Relaxed structures: C2/m Ti8Se3(20-1) on P-6m2 NbN(10-10)

2 cells of Ti8Se3(20-1) on 13 of NbN(10-10), with [010] along [2-423]; the film is strained by +0.2% and −4.4% in the plane and +2.0% along its normal. The learned potential PET-MAD placed the film on the substrate, for up to three pairs of terminations. DFT then relaxed up to 6 Å on each side of the interface, with the rest of the substrate held and the rest of the film rigid, and the same atoms of each slab alone.

The interface (65 N, 65 Nb, 24 Se and 64 Ti atoms), relaxed in r2SCAN+rVV10:
218
Lattice="2.8728 5.8961 0 -14.3638 8.8442 0 0 0 38.4" pbc="T T F"
Nb -2.873 2.947 7.105
Nb 0 2.946 7.105
Nb -8.619 5.895 7.105
Nb -5.746 5.895 7.105
Nb -2.873 5.895 7.105
Nb 0 5.895 7.105
Nb 2.872 5.895 7.105
Nb -11.491 8.843 7.105
Nb -8.619 8.843 7.105
Nb -5.746 8.843 7.105
Nb -2.873 8.843 7.105
Nb -11.491 11.791 7.105
Nb -8.619 11.791 7.105
N -1.439 1.471 7.947
N -4.311 4.419 7.947
N -1.439 4.419 7.947
N 1.434 4.419 7.947
N -10.057 7.367 7.947
N -7.184 7.367 7.947
N -4.311 7.367 7.947
N -1.439 7.367 7.947
N -12.93 10.315 7.947
N -10.057 10.315 7.947
N -7.184 10.315 7.947
N -4.311 10.315 7.947
N -10.057 13.263 7.947
Nb -0.001 1.473 9.631
Nb -5.747 4.421 9.631
Nb -2.874 4.421 9.631
Nb -0.001 4.421 9.631
Nb -11.492 7.369 9.631
Nb -8.62 7.369 9.631
Nb -5.747 7.369 9.631
Nb -2.874 7.369 9.631
Nb -0.001 7.369 9.631
Nb -11.492 10.317 9.631
Nb -8.619 10.317 9.631
Nb -5.747 10.317 9.631
Nb -11.492 13.265 9.631
N -4.312 2.947 10.492
N -1.439 2.947 10.492
N 1.434 2.947 10.492
N -7.185 5.895 10.492
N -4.312 5.895 10.492
N -1.439 5.895 10.492
N 1.434 5.895 10.492
N -12.93 8.843 10.492
N -10.057 8.843 10.492
N -7.185 8.843 10.492
N -4.312 8.843 10.492
N -10.057 11.791 10.492
N -7.185 11.791 10.492
Nb 0 0 12.195
Nb -2.873 2.948 12.195
Nb 0 2.948 12.195
Nb -8.618 5.896 12.195
Nb -5.745 5.896 12.195
Nb -2.873 5.896 12.195
Nb 0 5.896 12.195
Nb -11.491 8.844 12.195
Nb -8.618 8.844 12.195
Nb -5.745 8.844 12.195
Nb -2.873 8.844 12.195
Nb -11.491 11.792 12.195
Nb -8.618 11.792 12.195
N -1.436 1.474 13.046
N -7.182 4.422 13.046
N -4.309 4.422 13.046
N -1.436 4.422 13.046
N 1.436 4.422 13.046
N -10.055 7.37 13.046
N -7.182 7.37 13.046
N -4.309 7.37 13.046
N -1.436 7.37 13.046
N -12.927 10.318 13.046
N -10.055 10.318 13.046
N -7.182 10.318 13.046
N -10.055 13.266 13.046
Nb -5.738 4.42 14.724
Nb -8.62 7.369 14.743
Nb -5.743 7.372 14.727
Nb -2.861 7.372 14.744
Nb -11.495 10.311 14.747
Nb -8.618 10.316 14.748
Nb -5.747 10.318 14.734
Nb -0.006 1.47 14.767
Nb -2.862 4.428 14.765
Nb -0.003 4.42 14.781
Nb -11.493 7.362 14.752
Nb 0.006 7.37 14.777
Nb -11.498 13.259 14.758
N 1.423 2.949 15.604
N -4.269 2.965 15.594
N -1.437 2.951 15.645
N -7.2 5.895 15.56
N -4.293 5.907 15.582
N -1.421 5.895 15.638
N 1.417 5.883 15.642
N -12.938 8.819 15.597
N -10.05 8.827 15.59
N -7.181 8.84 15.581
N -4.314 8.84 15.564
N -10.055 11.791 15.592
N -7.178 11.798 15.602
Nb -5.762 5.875 17.209
Nb -2.84 8.871 17.247
Nb -8.607 5.886 17.305
Nb 2.853 5.873 17.333
Nb -2.868 5.963 17.33
Nb -11.484 8.83 17.3
Nb -5.755 8.836 17.256
Nb -8.601 8.851 17.31
Nb -11.487 11.734 17.297
Nb -8.599 11.773 17.324
Nb -0.015 2.907 17.374
Nb -2.863 2.974 17.376
Nb -0.017 5.893 17.403
N -12.935 10.272 17.884
N -10.033 10.302 17.931
N -1.416 7.424 18.038
N -4.292 10.247 17.967
N -7.139 10.326 18.01
N -1.471 1.426 18.102
N -4.248 4.571 18.131
N -7.214 7.327 18.099
N -4.335 7.48 18.065
N -10.018 7.385 18.237
N -10.046 13.242 18.22
N -1.439 4.428 18.282
N 1.409 4.358 18.256
Ti -5.121 6.382 19.642
Ti -4.081 9.123 19.675
Ti -11.523 13.082 19.704
Ti -11.426 7.394 19.806
Ti -8.489 7.517 19.827
Ti -12.894 10.109 19.756
Ti -10 10.351 19.831
Ti -2.841 4.671 19.896
Ti -7.097 10.688 19.924
Ti -0.095 4.02 20.026
Ti -1.498 7.781 19.956
Ti -1.334 1.177 20.063
Se -7.469 5.431 20.826
Se -6.159 8.423 20.874
Ti -5.092 4.222 21.518
Ti -3.684 7.089 21.539
Se -13.244 8.367 21.592
Se -11.809 11.336 21.622
Ti -0.85 5.917 21.924
Ti -2.474 3.006 21.959
Ti -10.845 8.956 22.216
Ti -9.379 11.902 22.192
Ti -9.473 6.434 22.316
Ti -8.081 9.341 22.326
Ti -6.656 6.827 22.831
Ti -5.211 9.806 22.81
Ti 0.533 1.605 22.914
Ti 1.946 4.582 22.894
Ti -3.446 5.282 23.522
Ti -2.011 8.226 23.503
Ti -0.531 3.906 23.855
Ti 0.911 6.874 23.872
Se -5.886 4.643 23.951
Se -4.455 7.603 23.953
Se -11.237 7.305 24.149
Se -9.799 10.258 24.15
Ti -7.365 10.885 24.648
Se -2.759 3.159 24.695
Se -1.311 6.101 24.678
Ti -8.807 7.941 24.666
Se -14.195 8.745 24.956
Se -12.758 11.693 24.956
Ti -7.712 5.58 25.444
Ti -6.276 8.528 25.444
Ti -11.803 9.4 25.588
Ti -10.367 12.349 25.588
Ti -0.551 2.084 26.202
Ti -4.784 4.18 26.206
Ti 0.885 5.032 26.202
Ti -3.347 7.128 26.206
Ti -2.031 4.633 26.583
Ti -0.594 7.582 26.583
Ti -10.618 7.008 26.75
Ti -9.181 9.956 26.75
Se -5.754 6.464 26.863
Se -4.318 9.412 26.863
Ti -8.1 7.603 27.536
Ti -6.663 10.551 27.536
Ti -13.606 8.464 27.556
Ti -12.169 11.412 27.556
Se -0.141 3.712 28.125
Se 1.295 6.66 28.125
Ti -11.104 9.07 28.427
Ti -9.668 12.018 28.427
Ti -3.919 5.572 28.569
Ti -2.483 8.52 28.569
Ti -6.925 5.209 28.782
Ti -5.488 8.157 28.782
Ti -2.513 3.05 28.925
Ti -1.076 5.998 28.925
Ti 0.395 1.625 29.485
Ti 1.831 4.573 29.485
Ti -9.954 6.686 29.612
Ti -8.518 9.634 29.612
Se -7.525 7.327 30.177
Se -6.088 10.275 30.177
Ti -12.843 8.097 30.36
Ti -11.407 11.045 30.36
Se -4.423 3.992 30.63
Se -2.987 6.94 30.63
Ti -5.383 6.284 30.856
Ti -3.947 9.232 30.856
Se -10.491 8.773 31.049
Se -9.054 11.721 31.049
Ti -2.065 4.664 31.111
Ti -0.628 7.612 31.111
Se -1.154 2.396 31.351
Se 0.282 5.344 31.351

The strained slab of C2/m Ti8Se3(20-1) alone (24 Se and 64 Ti atoms), relaxed in r2SCAN+rVV10:
88
Lattice="2.8728 5.8961 0 -14.3638 8.8442 0 0 0 25.6" pbc="T T F"
Ti -5.336 6.237 6.92
Ti -3.899 9.186 6.92
Ti -12.951 9.954 7.061
Ti -11.515 12.901 7.059
Ti -11.477 7.403 7.211
Ti -10.036 10.36 7.21
Ti -2.73 4.965 7.575
Ti -8.735 7.896 7.569
Ti -1.294 7.913 7.575
Ti -7.297 10.843 7.567
Se -7.596 5.516 7.963
Se -6.16 8.464 7.963
Ti 0.161 3.549 8.245
Ti 1.597 6.495 8.246
Ti -5.199 4.346 8.721
Ti -3.762 7.295 8.721
Se -13.264 8.282 8.925
Se -11.827 11.23 8.926
Ti -2.393 2.974 9.361
Ti -0.956 5.922 9.361
Ti -10.817 8.911 9.474
Ti -9.382 11.86 9.476
Ti -9.404 6.397 9.721
Ti -7.967 9.346 9.721
Ti -6.576 6.843 10.006
Ti -5.14 9.791 10.006
Ti 0.581 1.516 10.289
Ti 2.017 4.464 10.288
Ti -3.438 5.312 10.735
Ti -2.001 8.26 10.735
Ti -0.507 3.878 11.208
Se -5.866 4.674 11.222
Ti 0.93 6.826 11.208
Se -4.43 7.622 11.222
Se -11.222 7.283 11.463
Se -9.785 10.231 11.463
Se -2.763 3.156 11.995
Se -1.327 6.104 11.995
Ti -8.792 7.923 12.016
Ti -7.356 10.871 12.016
Se -12.729 11.667 12.273
Se -11.293 14.615 12.273
Ti -7.683 5.554 12.76
Ti -6.246 8.502 12.76
Ti -11.774 9.374 12.905
Ti -10.337 12.322 12.905
Ti -0.522 2.058 13.518
Ti -4.755 4.154 13.523
Ti 0.914 5.006 13.518
Ti -3.318 7.102 13.523
Ti -2.002 4.607 13.9
Ti -0.565 7.556 13.9
Ti -10.588 6.981 14.066
Ti -9.152 9.93 14.066
Se -5.725 6.438 14.18
Se -4.289 9.386 14.18
Ti -8.07 7.577 14.852
Ti -13.576 8.438 14.873
Ti -6.634 10.525 14.852
Ti -12.14 11.386 14.873
Se -0.112 3.686 15.441
Se 1.325 6.634 15.441
Ti -11.075 9.044 15.744
Ti -9.638 11.992 15.744
Ti -3.89 5.546 15.886
Ti -2.453 8.494 15.886
Ti -6.895 5.183 16.098
Ti -5.459 8.131 16.098
Ti -2.483 3.024 16.242
Ti -1.047 5.972 16.242
Ti 0.424 1.599 16.802
Ti 1.86 4.547 16.802
Ti -9.925 6.66 16.928
Ti -8.489 9.608 16.928
Se -7.495 7.301 17.494
Se -6.059 10.249 17.494
Ti -12.814 8.071 17.676
Ti -11.378 11.019 17.676
Se -4.394 3.966 17.947
Se -2.957 6.914 17.947
Ti -5.354 6.258 18.172
Ti -3.917 9.206 18.172
Ti -2.035 4.638 18.428
Ti -0.599 7.586 18.428
Se -10.461 8.746 18.365
Se -9.025 11.695 18.365
Se -1.125 2.37 18.668
Se 0.312 5.318 18.668

The interface (65 N, 65 Nb, 24 Se and 64 Ti atoms), relaxed in r2SCAN+rVV10:
218
Lattice="2.8728 5.8961 0 -14.3638 8.8442 0 0 0 38.4" pbc="T T F"
Nb -2.873 2.947 6.973
Nb 0 2.946 6.973
Nb -8.619 5.895 6.973
Nb -5.746 5.895 6.973
Nb -2.873 5.895 6.973
Nb 0 5.895 6.973
Nb 2.872 5.895 6.973
Nb -11.491 8.843 6.973
Nb -8.619 8.843 6.973
Nb -5.746 8.843 6.973
Nb -2.873 8.843 6.973
Nb -11.491 11.791 6.973
Nb -8.619 11.791 6.973
N -1.439 1.471 7.815
N -4.311 4.419 7.815
N -1.439 4.419 7.815
N 1.434 4.419 7.815
N -10.057 7.367 7.815
N -7.184 7.367 7.815
N -4.311 7.367 7.815
N -1.439 7.367 7.815
N -12.93 10.315 7.815
N -10.057 10.315 7.815
N -7.184 10.315 7.815
N -4.311 10.315 7.815
N -10.057 13.263 7.815
Nb -0.001 1.473 9.499
Nb -5.747 4.421 9.499
Nb -2.874 4.421 9.499
Nb -0.001 4.421 9.499
Nb -11.492 7.369 9.499
Nb -8.62 7.369 9.499
Nb -5.747 7.369 9.499
Nb -2.874 7.369 9.499
Nb -0.001 7.369 9.499
Nb -11.492 10.317 9.499
Nb -8.619 10.317 9.499
Nb -5.747 10.317 9.499
Nb -11.492 13.265 9.499
N -4.312 2.947 10.36
N -1.439 2.947 10.36
N 1.434 2.947 10.36
N -7.185 5.895 10.36
N -4.312 5.895 10.36
N -1.439 5.895 10.36
N 1.434 5.895 10.36
N -12.93 8.843 10.36
N -10.057 8.843 10.36
N -7.185 8.843 10.36
N -4.312 8.843 10.36
N -10.057 11.791 10.36
N -7.185 11.791 10.36
Nb 0 0 12.063
Nb -2.873 2.948 12.063
Nb 0 2.948 12.063
Nb -8.618 5.896 12.063
Nb -5.745 5.896 12.063
Nb -2.873 5.896 12.063
Nb 0 5.896 12.063
Nb -11.491 8.844 12.063
Nb -8.618 8.844 12.063
Nb -5.745 8.844 12.063
Nb -2.873 8.844 12.063
Nb -11.491 11.792 12.063
Nb -8.618 11.792 12.063
N -1.436 1.474 12.915
N -7.182 4.422 12.915
N -4.309 4.422 12.915
N -1.436 4.422 12.915
N 1.436 4.422 12.915
N -10.055 7.37 12.915
N -7.182 7.37 12.915
N -4.309 7.37 12.915
N -1.436 7.37 12.915
N -12.927 10.318 12.915
N -10.055 10.318 12.915
N -7.182 10.318 12.915
N -10.055 13.266 12.915
Nb -0.014 1.471 14.626
Nb -5.738 4.427 14.636
Nb -2.873 4.421 14.636
Nb -0.01 4.42 14.634
Nb -11.495 7.368 14.589
Nb -8.61 7.377 14.598
Nb -5.735 7.372 14.625
Nb -2.87 7.375 14.635
Nb -0.005 7.37 14.642
Nb -11.501 10.316 14.599
Nb -8.615 10.317 14.597
Nb -5.734 10.321 14.606
Nb -11.504 13.262 14.608
N -12.949 8.85 15.43
N -10.055 8.854 15.423
N -10.067 11.773 15.425
N -7.174 11.787 15.423
N -4.312 2.947 15.502
N -1.438 2.936 15.494
N 1.405 2.933 15.473
N -7.153 5.906 15.462
N -4.316 5.902 15.497
N -1.427 5.904 15.496
N 1.416 5.893 15.486
N -4.294 8.849 15.472
N -7.163 8.862 15.457
Nb -8.614 5.944 17.124
Nb -11.498 8.804 17.108
Nb -8.609 8.858 17.142
Nb -11.519 11.777 17.143
Nb -8.62 11.8 17.115
Nb -0.018 2.918 17.226
Nb -2.876 2.979 17.224
Nb 2.849 5.85 17.183
Nb -5.741 5.924 17.22
Nb -2.859 5.892 17.209
Nb 0.004 5.879 17.23
Nb -5.722 8.877 17.168
Nb -2.883 8.857 17.222
N -10.049 7.385 17.736
N -10.07 13.234 17.67
N -7.149 7.423 17.84
N -4.336 4.437 17.947
N -1.404 4.421 17.862
N 1.401 4.367 17.898
N -4.4 10.371 17.914
N -4.197 7.371 17.975
N -10.065 10.318 18.022
N -7.17 10.367 18.047
N -1.436 1.444 18.108
N -1.437 7.367 18.115
N -12.975 10.255 18.058
Ti -11.544 10.175 19.484
Ti -10.035 13.107 19.526
Ti -10.059 7.505 19.625
Ti -8.611 10.409 19.604
Ti -5.69 10.601 19.616
Ti -2.818 1.76 19.736
Ti -2.805 7.247 19.723
Ti -7.21 7.882 19.718
Ti -0.114 1.06 19.802
Ti 1.562 4.127 19.846
Ti -1.526 4.583 19.79
Ti -4.185 4.349 19.859
Se -6.281 5.618 20.538
Se -4.835 8.508 20.591
Se -10.488 11.434 21.348
Se -11.928 8.51 21.373
Ti -0.675 2.988 21.621
Ti 0.397 5.96 21.596
Ti -9.512 9.086 21.923
Ti -8.115 12.045 21.941
Ti -8.227 6.535 22.007
Ti -6.756 9.539 22.041
Ti -5.413 7.01 22.499
Ti -3.98 9.977 22.491
Ti -11.148 13.575 22.541
Ti -3.638 2.524 22.562
Ti -12.572 10.626 22.561
Ti -2.22 5.48 22.653
Se -4.551 4.787 23.429
Se -3.106 7.75 23.44
Ti -0.727 1.137 23.566
Ti 0.729 4.114 23.611
Se -9.934 7.453 23.818
Se -8.502 10.402 23.825
Se -1.596 3.387 24.169
Se -0.174 6.355 24.187
Ti -7.506 8.084 24.293
Ti -6.073 11.039 24.312
Se -12.904 8.92 24.555
Se -11.458 11.869 24.555
Ti -6.403 5.73 25.052
Ti -4.966 8.678 25.052
Ti -10.494 9.55 25.197
Ti -9.058 12.498 25.197
Ti 0.758 2.234 25.81
Ti -3.475 4.33 25.815
Ti 2.194 5.182 25.81
Ti -2.038 7.278 25.815
Ti -2.149 1.829 26.175
Ti -0.713 4.778 26.175
Ti -9.326 7.166 26.359
Ti -7.889 10.114 26.359
Se -5.882 3.666 26.476
Se -4.445 6.614 26.476
Ti -6.789 7.752 27.093
Ti -5.353 10.7 27.093
Ti -12.304 8.618 27.178
Ti -10.868 11.566 27.178
Se -0.279 0.918 27.743
Se 1.157 3.866 27.743
Ti -4.045 2.771 28.135
Ti -2.609 5.719 28.135
Ti -9.809 9.227 28.061
Ti -8.373 12.175 28.061
Ti -5.501 5.305 28.424
Ti -4.065 8.253 28.424
Ti -1.236 3.213 28.523
Ti 0.2 6.161 28.523
Ti -12.677 10.627 29.125
Ti -11.241 13.575 29.125
Ti -8.65 6.838 29.2
Ti -7.214 9.786 29.2
Se -6.214 7.476 29.62
Se -4.777 10.424 29.62
Ti -11.522 8.24 29.98
Ti -10.086 11.188 29.98
Se -3.211 4.186 30.128
Se -1.775 7.134 30.128
Ti -2.297 1.913 30.708
Ti -0.861 4.861 30.708
Se -9.142 8.903 30.704
Se -7.706 11.851 30.704
Ti -5.566 3.509 30.751
Ti -4.129 6.458 30.751
Se 0.063 2.587 30.938
Se 1.5 5.535 30.938
Ti -6.688 5.883 31.5
Ti -5.251 8.831 31.5

The strained slab of C2/m Ti8Se3(20-1) alone (24 Se and 64 Ti atoms), relaxed in r2SCAN+rVV10:
88
Lattice="2.8728 5.8961 0 -14.3638 8.8442 0 0 0 25.6" pbc="T T F"
Ti -11.664 10.121 6.694
Ti -10.228 13.069 6.694
Ti -10.17 7.566 6.88
Ti -8.733 10.514 6.88
Ti -7.407 8.043 7.23
Ti -5.971 10.991 7.23
Ti -2.795 2.144 7.252
Ti -1.359 5.092 7.252
Se -6.292 5.676 7.628
Se -4.856 8.624 7.628
Ti 0.004 0.771 7.867
Ti 1.44 3.719 7.867
Ti -3.906 4.512 8.257
Ti -2.47 7.46 8.257
Se -12.001 8.461 8.568
Se -10.564 11.409 8.568
Ti -1.11 3.144 9
Ti 0.326 6.092 9
Ti -9.573 9.1 9.13
Ti -8.137 12.048 9.13
Ti -8.165 6.588 9.373
Ti -6.728 9.536 9.373
Ti -5.373 7.051 9.67
Ti -3.936 9.999 9.67
Ti -12.539 10.549 9.92
Ti -11.102 13.497 9.92
Ti -3.654 2.564 10.285
Ti -2.218 5.512 10.285
Se -4.626 4.864 10.819
Se -3.189 7.812 10.819
Ti -0.715 1.125 10.857
Ti 0.722 4.073 10.857
Se -9.984 7.474 11.103
Se -8.547 10.422 11.103
Se -1.554 3.361 11.607
Se -0.118 6.309 11.607
Ti -7.547 8.111 11.632
Ti -6.111 11.059 11.632
Se -12.921 8.91 11.903
Se -11.485 11.858 11.903
Ti -6.438 5.742 12.393
Ti -5.002 8.69 12.393
Ti -10.53 9.562 12.537
Ti -9.093 12.51 12.537
Ti 0.722 2.245 13.151
Ti -3.51 4.342 13.155
Ti 2.159 5.194 13.151
Ti -2.074 7.29 13.155
Ti -2.185 1.841 13.515
Ti -0.748 4.79 13.515
Ti -9.361 7.178 13.699
Ti -7.925 10.126 13.699
Se -5.917 3.678 13.817
Se -4.481 6.626 13.817
Ti -6.824 7.764 14.433
Ti -5.388 10.712 14.433
Ti -12.339 8.63 14.519
Ti -10.903 11.578 14.519
Se -0.315 0.93 15.084
Se 1.122 3.878 15.084
Ti -9.845 9.239 15.401
Ti -8.408 12.187 15.401
Ti -4.081 2.783 15.475
Ti -2.644 5.731 15.475
Ti -5.536 5.317 15.764
Ti -4.1 8.265 15.764
Ti -1.271 3.225 15.863
Ti 0.165 6.173 15.863
Ti -8.685 6.85 16.541
Ti -7.249 9.798 16.541
Ti -12.713 10.639 16.465
Ti -11.276 13.587 16.465
Se -6.249 7.488 16.96
Se -4.813 10.436 16.96
Ti -11.557 8.252 17.32
Ti -10.121 11.2 17.32
Se -3.246 4.198 17.468
Se -1.81 7.146 17.468
Ti -2.332 1.925 18.049
Ti -0.896 4.873 18.049
Se -9.177 8.915 18.044
Se -7.741 11.863 18.044
Ti -5.601 3.521 18.091
Ti -4.164 6.469 18.091
Se 0.028 2.599 18.279
Se 1.464 5.547 18.279
Ti -6.723 5.895 18.84
Ti -5.287 8.843 18.84
